Relaxed structures from a DFT study of Cr on Ga's site at the threading screw (c-type) dislocation in GaN (P63mc)

They can include metastable forms and reference structures, such as a clean host or a free molecule. Learned potentials proposed many of the starting structures, and made any amorphous part.

The defect in the dipole's cell (CrGa335N336, charge +1, net moment 2 μB), relaxed in r2SCAN:
672
Lattice="17.5781 -19.2567 2.5678 20.6375 19.2567 -2.5087 0 0 10.3674" pbc="T T T"
N 15.379 13.301 -1.406
N 16.968 10.535 -1.347
N 23.315 10.562 -1.305
N 24.896 13.329 -1.295
N 20.14 10.553 -1.248
N 18.545 13.315 -1.2
N 21.721 13.325 -1.167
N 20.112 16.086 -0.958
N 23.29 16.094 -0.997
Ga 13.751 8.695 -0.925
Ga 26.522 8.731 -0.882
Ga 15.347 11.449 -0.811
Ga 15.345 5.947 -0.664
Ga 24.921 5.988 -0.667
Ga 16.942 8.701 -0.69
Ga 23.329 8.729 -0.665
Ga 24.926 11.478 -0.733
Ga 20.136 8.717 -0.601
Ga 18.536 11.459 -0.627
Ga 21.731 11.471 -0.602
Ga 16.933 14.208 -0.588
Ga 18.541 5.963 -0.511
Ga 21.732 5.979 -0.509
Ga 20.127 14.213 -0.47
Ga 23.322 14.223 -0.515
N 4.248 3.24 -0.256
Ga 16.953 3.212 -0.329
Ga 20.143 3.225 -0.276
Ga 23.322 3.245 -0.335
Ga 18.516 16.956 -0.255
Ga 21.704 16.965 -0.233
Ga 12.198 0.461 0.016
Ga 15.385 0.466 -0.011
Ga 18.568 0.47 0.004
Ga 21.738 0.483 0.018
Ga 24.881 0.515 0.002
N 32.816 3.233 0.013
N 7.495 3.229 0.053
N 9.263 0.387 0.23
Ga 2.634 2.288 0.226
Ga 5.829 2.286 0.347
Ga 23.381 -2.266 0.386
Ga 34.464 2.26 0.389
N 28.25 -3.169 0.48
Ga 13.826 -2.283 0.479
N 9.053 5.949 0.496
N 31.229 5.969 0.498
Ga 26.561 -2.245 0.623
N 29.546 3.247 0.704
N 10.621 8.703 0.689
N 29.656 8.733 0.745
Ga 24.979 -5.021 0.782
N 8.947 -3.145 0.772
Ga 31.269 2.482 0.807
N 10.74 3.212 0.801
N 7.43 -5.926 0.918
Ga 12.244 -5.021 0.906
Ga 10.634 -2.243 0.934
Ga 9.051 2.384 0.866
Ga 7.395 5.03 0.867
Ga 32.892 5.062 0.872
N 28.053 5.981 0.947
N 12.223 5.943 0.965
N 13.794 8.696 1.031
Ga 10.652 -7.768 1.143
Ga 26.568 -7.788 1.075
N 31.372 -3.163 1.121
Ga 8.987 7.776 1.143
N 26.483 8.737 1.074
N 15.392 11.44 1.142
Ga 28.15 -5.008 1.182
N 24.899 11.499 1.222
N 5.812 -3.164 1.31
N 15.373 5.919 1.293
N 24.903 5.957 1.288
N 16.966 8.686 1.264
N 23.314 8.722 1.288
N 18.554 11.465 1.326
Ga 29.74 -7.795 1.437
Ga 9.063 -4.982 1.361
N 13.802 3.135 1.433
N 26.496 3.177 1.363
Ga 10.584 5.022 1.384
Ga 29.694 5.076 1.355
N 18.553 5.932 1.443
N 21.731 5.948 1.445
N 20.139 8.707 1.353
N 21.726 11.481 1.352
N 16.977 14.225 1.366
N 23.308 14.254 1.439
Ga 7.479 -7.768 1.5
N 34.513 -3.166 1.5
Ga 29.732 -2.209 1.527
Ga 12.165 7.783 1.529
N 20.138 14.238 1.484
N 16.974 3.165 1.628
N 23.333 3.184 1.621
Ga 28.109 7.822 1.558
Ga 13.758 10.532 1.637
Ga 31.326 -5.04 1.665
N 7.161 -0.371 1.657
N 28.256 0.375 1.733
N 20.155 3.179 1.68
Ga 26.521 10.574 1.718
N 18.548 16.994 1.698
N 21.712 17.003 1.721
Ga 5.876 -5.029 1.781
N 1.017 -0.408 1.846
N 4.161 -0.39 1.799
N 32.841 -0.359 1.819
Ga 26.522 5.064 1.834
Ga 15.348 7.78 1.832
Ga 15.373 13.251 1.825
Ga 7.396 -2.252 1.884
N 36.055 -0.408 1.909
N 15.415 0.394 1.945
Ga 28.113 2.305 1.893
Ga 13.752 5.025 1.862
Ga 24.928 7.816 1.854
Ga 16.953 10.524 1.883
Ga 23.334 10.562 1.925
Ga 24.929 13.322 1.933
N 29.548 -0.265 2.047
N 12.251 0.288 1.971
N 18.591 0.418 1.96
N 21.778 0.426 1.975
N 24.981 0.416 1.965
Ga 12.231 2.217 2.049
Ga 18.545 7.789 1.992
Ga 21.737 7.806 2.001
Ga 20.141 10.547 1.982
Ga 18.545 13.285 2.029
Ga 32.897 -2.29 2.117
Ga 16.95 5.04 2.093
Ga 23.334 5.062 2.091
Ga 21.735 13.303 2.062
N 18.608 -16.023 2.247
Ga 4.249 -2.279 2.181
N 2.618 2.351 2.182
Ga 20.144 5.051 2.163
Ga 23.323 16.058 2.23
N 15.392 -16.03 2.307
N 17.018 -2.337 2.276
N 20.211 -2.326 2.261
N 23.415 -2.322 2.345
Ga 8.805 0.343 2.304
Ga 15.381 2.287 2.313
Ga 24.932 2.316 2.296
N 34.439 2.347 2.347
N 5.805 2.38 2.296
Ga 20.13 16.04 2.269
N 13.838 -2.362 2.43
Ga 18.563 2.299 2.396
Ga 21.748 2.309 2.4
N 17.001 -13.29 2.502
N 20.212 -13.285 2.506
N 18.615 -5.071 2.483
N 21.814 -5.063 2.532
N 18.609 -10.549 2.604
N 17.012 -7.813 2.628
N 20.214 -7.807 2.614
N 15.42 -5.081 2.582
N 26.648 -2.337 2.601
Ga 2.6 0.462 2.583
Ga 5.717 0.474 2.578
N 13.797 -13.284 2.656
N 23.426 -13.29 2.686
N 15.406 -10.551 2.684
N 21.817 -10.546 2.68
N 25.012 -5.05 2.738
Ga 13.846 -0.46 2.749
Ga 17.005 -0.454 2.698
Ga 20.182 -0.446 2.703
Ga 23.367 -0.433 2.735
Ga 34.473 0.442 2.668
Ga 37.653 0.452 2.659
Ga 31.349 0.557 2.666
N 31.24 2.453 2.724
Ga 17.018 -16.975 2.798
N 13.814 -7.816 2.795
N 23.416 -7.801 2.752
Ga 26.568 -0.432 2.765
N 8.965 2.269 2.822
N 7.424 5.06 2.82
N 32.855 5.085 2.825
N 25.018 -10.552 2.911
N 12.202 -10.537 2.916
N 12.233 -5.091 2.859
N 10.679 -2.422 2.894
N 26.604 -7.799 3.031
Ga 18.616 -3.202 2.976
Ga 21.801 -3.191 3.014
Ga 4.204 3.212 2.97
Ga 15.424 -14.226 3.128
Ga 18.611 -14.221 3.057
Ga 21.795 -14.221 3.142
N 10.611 -7.77 3.1
N 28.202 -5.063 3.141
Ga 15.444 -3.21 3.064
Ga 10.717 -0.535 3.102
N 9.033 7.766 3.101
Ga 17.02 -11.47 3.237
Ga 20.204 -11.466 3.236
Ga 17.029 -5.96 3.202
Ga 20.209 -5.952 3.18
Ga 24.998 -3.171 3.19
Ga 15.433 -8.716 3.341
Ga 18.616 -8.712 3.254
Ga 21.798 -8.708 3.319
Ga 23.39 -5.945 3.308
N 9.011 -4.991 3.322
Ga 7.379 3.179 3.265
Ga 32.909 3.217 3.27
N 10.629 4.97 3.346
N 29.634 5.051 3.308
Ga 13.835 -11.458 3.392
Ga 23.386 -11.469 3.397
N 29.787 -7.8 3.394
Ga 13.855 -5.972 3.382
Ga 12.303 -3.239 3.361
Ga 24.975 -8.714 3.533
N 7.434 -7.753 3.457
N 29.927 -2.486 3.465
N 12.206 7.752 3.487
N 28.069 7.803 3.515
Ga 12.241 -8.699 3.573
Ga 26.556 -5.956 3.601
N 31.418 -5.088 3.615
N 13.793 10.528 3.593
Ga 10.653 -11.452 3.693
Ga 10.656 -5.93 3.726
N 5.844 -4.979 3.739
Ga 28.189 -3.24 3.703
Ga 8.981 5.923 3.72
Ga 31.298 5.96 3.724
N 26.488 10.568 3.674
N 7.429 -2.171 3.842
N 27.976 2.267 3.841
N 13.798 4.985 3.82
N 26.467 5.046 3.789
N 15.379 7.763 3.788
N 24.898 7.805 3.808
N 16.968 10.534 3.836
N 15.382 13.299 3.777
Ga 9.065 -8.687 3.906
Ga 28.151 -8.717 3.862
Ga 29.632 3.243 3.939
N 18.556 7.779 3.945
Ga 10.574 8.696 3.916
N 20.14 10.552 3.935
N 23.314 10.564 3.879
N 24.895 13.331 3.889
Ga 29.751 -5.974 4.022
Ga 9.08 -3.163 3.977
N 12.244 2.176 3.993
Ga 10.567 3.136 3.994
N 16.97 5.011 4.048
N 23.309 5.04 4.044
N 21.727 7.795 3.954
Ga 29.704 8.728 3.973
N 18.547 13.313 3.983
N 21.721 13.325 4.016
Ga 7.479 -5.926 4.145
N 32.991 -2.265 4.066
N 4.254 -2.232 4.137
Ga 29.729 -0.714 4.116
N 20.143 5.027 4.116
N 24.879 2.285 4.247
Ga 12.155 5.929 4.192
Ga 28.103 5.989 4.183
N 20.114 16.085 4.226
N 23.291 16.094 4.186
N 15.385 2.246 4.267
N 18.562 2.264 4.35
Ga 13.751 8.695 4.259
Ga 26.519 8.737 4.304
Ga 31.398 -3.311 4.37
N 21.731 2.276 4.353
Ga 15.348 11.447 4.373
Ga 5.896 -3.174 4.535
N 2.643 0.501 4.535
N 5.848 0.535 4.511
Ga 15.345 5.947 4.52
Ga 24.919 5.993 4.517
Ga 16.942 8.7 4.494
Ga 23.328 8.73 4.519
Ga 24.925 11.48 4.451
N 31.314 0.389 4.634
N 34.495 0.48 4.625
N 37.671 0.491 4.613
Ga 26.499 3.263 4.589
Ga 20.135 8.717 4.583
Ga 18.537 11.458 4.557
Ga 21.731 11.471 4.582
Ga 16.937 14.204 4.596
Ga 34.528 -3.234 4.721
N 13.778 -0.509 4.705
N 16.98 -0.491 4.652
N 20.163 -0.482 4.657
N 23.321 -0.477 4.688
N 26.414 -0.47 4.727
Ga 13.744 3.198 4.655
Ga 18.541 5.963 4.672
Ga 21.731 5.98 4.674
Ga 20.128 14.212 4.715
Ga 23.322 14.223 4.669
N 17.004 -16.918 4.754
Ga 23.321 3.246 4.848
N 18.603 -3.227 4.931
Ga 7.506 -0.402 4.896
Ga 28.02 0.516 4.927
N 4.249 3.24 4.927
Ga 16.953 3.212 4.854
Ga 20.142 3.225 4.908
Ga 18.519 16.956 4.93
N 18.605 -14.175 5.011
N 15.395 -3.232 5.021
N 21.809 -3.222 4.971
Ga 32.911 -0.523 5.047
Ga 4.258 -0.449 5.033
Ga 21.705 16.965 4.951
N 15.405 -14.181 5.083
N 21.802 -14.167 5.095
N 20.215 -5.964 5.134
Ga 1.058 -0.462 5.074
Ga 36.089 -0.479 5.133
N 10.465 -0.406 5.083
N 17.007 -11.443 5.19
N 20.21 -11.438 5.189
N 18.612 -8.703 5.207
N 17.008 -5.967 5.156
N 25.022 -3.215 5.15
Ga 12.198 0.461 5.199
Ga 15.385 0.466 5.173
Ga 18.568 0.47 5.188
Ga 21.738 0.483 5.201
Ga 24.88 0.518 5.184
N 7.496 3.229 5.236
N 32.82 3.201 5.216
N 13.807 -11.44 5.347
N 15.406 -8.704 5.296
N 21.817 -8.704 5.273
N 13.797 -5.962 5.339
N 23.423 -5.962 5.265
N 12.168 -3.205 5.325
N 23.413 -11.449 5.351
N 9.263 0.388 5.414
Ga 2.636 2.288 5.41
Ga 15.425 -16.059 5.531
Ga 18.605 -16.05 5.474
N 12.201 -8.7 5.529
N 25.018 -8.717 5.489
Ga 17.008 -2.284 5.505
Ga 20.195 -2.279 5.489
Ga 5.829 2.286 5.531
N 10.61 -11.458 5.649
N 26.621 -5.957 5.56
Ga 23.382 -2.265 5.569
Ga 34.476 2.254 5.573
Ga 17.017 -13.301 5.731
Ga 20.198 -13.295 5.735
N 10.591 -5.933 5.685
Ga 18.612 -5.035 5.713
N 28.252 -3.169 5.668
Ga 13.826 -2.283 5.662
N 9.054 5.948 5.679
N 31.238 5.963 5.679
Ga 18.611 -10.543 5.834
N 28.2 -8.727 5.819
Ga 20.206 -7.788 5.844
Ga 15.428 -5.037 5.813
Ga 21.798 -5.03 5.761
Ga 26.56 -2.24 5.804
Ga 31.289 2.175 5.823
Ga 13.845 -13.291 5.892
Ga 23.379 -13.303 5.912
Ga 15.429 -10.542 5.916
Ga 21.796 -10.543 5.909
N 9.021 -8.696 5.862
Ga 17.021 -7.789 5.859
N 29.633 3.192 5.885
N 10.621 8.702 5.872
N 29.661 8.729 5.929
Ga 13.836 -7.787 6.026
Ga 23.391 -7.788 5.98
N 29.794 -5.954 5.98
Ga 24.979 -5.021 5.966
N 8.947 -3.144 5.956
Ga 9.052 2.384 6.05
N 10.74 3.212 5.985
Ga 32.877 5.014 6.049
Ga 24.98 -10.556 6.138
Ga 12.243 -10.537 6.144
N 7.43 -5.923 6.102
Ga 12.245 -5.02 6.09
Ga 10.634 -2.242 6.118
Ga 7.395 5.03 6.05
N 12.223 5.943 6.149
N 28.079 5.957 6.137
N 13.794 8.695 6.215
Ga 10.652 -7.765 6.327
Ga 26.568 -7.789 6.258
N 31.389 -3.167 6.305
Ga 8.987 7.776 6.327
N 26.491 8.729 6.259
N 15.392 11.439 6.326
Ga 28.149 -5.015 6.365
N 16.966 8.686 6.448
N 24.901 11.496 6.406
Ga 9.063 -4.981 6.545
N 5.812 -3.163 6.494
N 26.506 3.177 6.545
Ga 29.728 5.021 6.522
N 15.374 5.919 6.477
N 24.909 5.955 6.472
N 20.141 8.706 6.536
N 23.317 8.721 6.472
N 18.555 11.463 6.51
N 21.727 11.481 6.536
N 16.978 14.221 6.549
Ga 29.741 -7.796 6.62
N 13.802 3.135 6.617
Ga 10.584 5.022 6.568
N 18.554 5.932 6.627
N 21.733 5.947 6.629
N 23.309 14.253 6.623
Ga 7.478 -7.765 6.684
N 34.521 -3.169 6.68
Ga 29.734 -2.252 6.702
Ga 12.165 7.783 6.713
Ga 28.12 7.806 6.739
N 20.138 14.238 6.668
N 7.161 -0.371 6.841
N 16.974 3.164 6.812
N 23.337 3.184 6.805
Ga 13.758 10.531 6.821
Ga 31.33 -5.047 6.851
N 28.255 0.378 6.907
N 20.156 3.179 6.864
Ga 26.525 10.568 6.902
N 18.544 16.995 6.883
N 21.711 17.003 6.905
Ga 5.876 -5.028 6.965
N 1.019 -0.409 7.03
N 4.162 -0.39 6.983
N 32.863 -0.365 7.03
Ga 28.139 2.316 7.045
Ga 13.752 5.025 7.046
Ga 26.531 5.062 7.016
Ga 15.348 7.779 7.016
Ga 24.932 7.814 7.038
Ga 15.372 13.25 7.009
Ga 7.397 -2.251 7.068
N 36.059 -0.41 7.093
N 15.415 0.393 7.129
N 18.591 0.418 7.144
N 24.977 0.417 7.148
Ga 16.953 10.523 7.067
Ga 23.335 10.561 7.109
Ga 24.93 13.32 7.117
N 12.251 0.288 7.155
N 21.777 0.426 7.158
Ga 12.231 2.217 7.233
Ga 18.546 7.789 7.176
Ga 21.739 7.806 7.185
Ga 20.142 10.546 7.166
Ga 18.546 13.283 7.213
Ga 21.735 13.303 7.245
Ga 32.911 -2.307 7.314
N 29.531 -0.221 7.268
Ga 16.95 5.04 7.277
Ga 20.145 5.051 7.346
Ga 23.337 5.062 7.274
N 18.611 -16.023 7.43
Ga 4.249 -2.278 7.365
N 20.21 -2.326 7.445
N 2.619 2.351 7.366
Ga 23.322 16.058 7.413
N 15.4 -16.032 7.488
N 17.018 -2.337 7.46
N 23.413 -2.321 7.528
Ga 8.805 0.343 7.487
Ga 15.381 2.286 7.497
Ga 24.939 2.318 7.479
N 34.454 2.34 7.532
N 5.805 2.38 7.48
Ga 20.128 16.041 7.453
N 13.838 -2.362 7.614
Ga 18.563 2.299 7.58
Ga 21.75 2.31 7.583
N 17.001 -13.291 7.686
N 20.212 -13.285 7.69
N 18.615 -5.072 7.667
N 21.813 -5.063 7.716
N 13.791 -13.296 7.848
N 18.609 -10.55 7.788
N 17.011 -7.814 7.813
N 20.214 -7.807 7.798
N 15.42 -5.081 7.766
N 26.642 -2.338 7.781
Cr 31.288 0.427 7.801
Ga 2.601 0.462 7.767
Ga 5.717 0.475 7.762
Ga 37.656 0.452 7.843
N 31.27 2.267 7.839
N 23.426 -13.29 7.869
N 15.403 -10.555 7.87
N 21.816 -10.547 7.863
N 23.415 -7.802 7.935
N 25.01 -5.051 7.921
Ga 13.846 -0.46 7.933
Ga 17.005 -0.454 7.881
Ga 20.181 -0.446 7.887
Ga 23.364 -0.433 7.919
Ga 34.484 0.445 7.863
Ga 17.022 -16.976 7.981
N 13.813 -7.817 7.979
N 12.233 -5.091 8.043
Ga 26.552 -0.433 7.95
N 8.966 2.27 8.006
N 32.839 5.046 8.005
N 7.423 5.06 8.004
N 25.017 -10.553 8.094
N 12.202 -10.539 8.1
N 10.679 -2.423 8.078
Ga 18.611 -14.221 8.24
N 26.601 -7.804 8.214
Ga 15.444 -3.21 8.248
Ga 18.615 -3.202 8.16
Ga 21.8 -3.192 8.198
Ga 4.205 3.213 8.154
Ga 15.423 -14.229 8.312
Ga 21.795 -14.221 8.326
N 10.611 -7.772 8.284
N 28.195 -5.076 8.322
Ga 10.717 -0.535 8.286
N 9.033 7.766 8.285
Ga 17.019 -11.471 8.42
Ga 20.204 -11.466 8.42
Ga 18.615 -8.713 8.438
Ga 17.028 -5.961 8.386
Ga 20.208 -5.953 8.364
Ga 24.993 -3.172 8.373
Ga 7.379 3.179 8.449
Ga 32.879 3.165 8.41
Ga 15.432 -8.719 8.526
Ga 21.798 -8.709 8.503
Ga 23.388 -5.946 8.492
N 9.011 -4.991 8.506
Ga 12.303 -3.24 8.545
N 10.629 4.97 8.53
N 29.645 5.006 8.485
Ga 13.831 -11.469 8.576
Ga 23.385 -11.47 8.581
N 7.435 -7.755 8.641
N 29.786 -7.803 8.577
Ga 13.854 -5.973 8.566
N 29.904 -2.513 8.624
Ga 24.974 -8.717 8.717
N 12.206 7.752 8.671
N 28.073 7.79 8.696
Ga 12.241 -8.702 8.757
Ga 26.551 -5.963 8.787
N 31.414 -5.094 8.799
N 13.792 10.528 8.777
Ga 10.656 -11.463 8.877
Ga 10.656 -5.931 8.909
N 5.845 -4.98 8.923
Ga 28.168 -3.256 8.887
Ga 8.981 5.924 8.904
Ga 31.294 5.941 8.904
N 26.49 10.563 8.857
Ga 28.15 -8.72 9.046
N 7.428 -2.171 9.026
N 27.966 2.235 9.008
N 13.798 4.985 9.004
N 26.47 5.035 8.972
N 15.379 7.763 8.972
N 24.9 7.801 8.992
Ga 9.066 -8.691 9.089
Ga 29.611 3.202 9.13
N 18.556 7.779 9.129
N 21.728 7.795 9.138
Ga 10.574 8.696 9.1
Ga 29.747 -5.978 9.207
Ga 9.08 -3.163 9.16
N 12.244 2.176 9.177
Ga 10.567 3.136 9.178
N 16.97 5.011 9.231
N 23.31 5.039 9.227
Ga 29.705 8.722 9.156
Ga 7.479 -5.928 9.329
N 32.988 -2.285 9.258
N 4.253 -2.232 9.321
Ga 29.696 -0.761 9.316
N 20.143 5.027 9.299
N 24.879 2.282 9.43
Ga 12.155 5.929 9.376
Ga 28.106 5.975 9.359
N 15.386 2.246 9.451
N 18.562 2.264 9.534
N 21.732 2.275 9.537
Ga 31.385 -3.318 9.555
N 31.296 0.328 9.623
Ga 5.896 -3.174 9.719
N 2.64 0.501 9.719
N 5.846 0.535 9.695
N 16.98 -0.491 9.836
N 20.163 -0.483 9.841
N 34.481 0.484 9.816
N 37.664 0.491 9.798
Ga 13.744 3.198 9.839
Ga 26.501 3.252 9.773
N 17.007 -16.918 9.938
Ga 34.528 -3.241 9.911
N 13.778 -0.509 9.889
N 23.321 -0.478 9.872
N 26.415 -0.474 9.905
N 18.602 -3.227 10.115
Ga 7.506 -0.403 10.08
Ga 28.016 0.515 10.132
N 18.604 -14.175 10.195
N 15.395 -3.233 10.204
N 21.809 -3.222 10.155
Ga 32.892 -0.519 10.213
Ga 4.257 -0.449 10.217
N 15.405 -14.184 10.267
N 21.802 -14.166 10.279
N 17.007 -5.969 10.34
N 20.214 -5.964 10.318
N 25.021 -3.216 10.334
Ga 1.054 -0.461 10.258
Ga 36.082 -0.478 10.319
N 10.464 -0.406 10.267
N 17.006 -11.444 10.374
N 20.209 -11.438 10.373
N 18.611 -8.704 10.391
N 23.422 -5.963 10.449
N 13.801 -11.453 10.531
N 23.412 -11.449 10.535
N 15.404 -8.709 10.48
N 21.817 -8.704 10.457
N 13.797 -5.964 10.523
N 12.168 -3.206 10.509
Ga 15.427 -16.06 10.717
Ga 18.606 -16.05 10.658
N 12.199 -8.705 10.713
N 25.018 -8.718 10.674
N 26.621 -5.957 10.746
Ga 17.008 -2.284 10.689
Ga 20.195 -2.28 10.673
N 10.609 -11.474 10.834
Ga 17.016 -13.302 10.915
Ga 20.197 -13.295 10.919
N 10.591 -5.935 10.869
Ga 18.611 -5.036 10.896
Ga 21.798 -5.03 10.945
Ga 18.61 -10.544 11.018
N 9.022 -8.702 11.046
N 28.2 -8.728 11.003
Ga 17.019 -7.792 11.043
Ga 20.206 -7.788 11.028
Ga 15.427 -5.038 10.996
Ga 13.832 -13.311 11.065
Ga 23.379 -13.302 11.096
Ga 15.425 -10.549 11.098
Ga 21.795 -10.543 11.092
Ga 13.834 -7.79 11.209
Ga 23.391 -7.788 11.164
N 29.792 -5.954 11.164
Ga 24.98 -10.556 11.322
Ga 12.241 -10.545 11.327
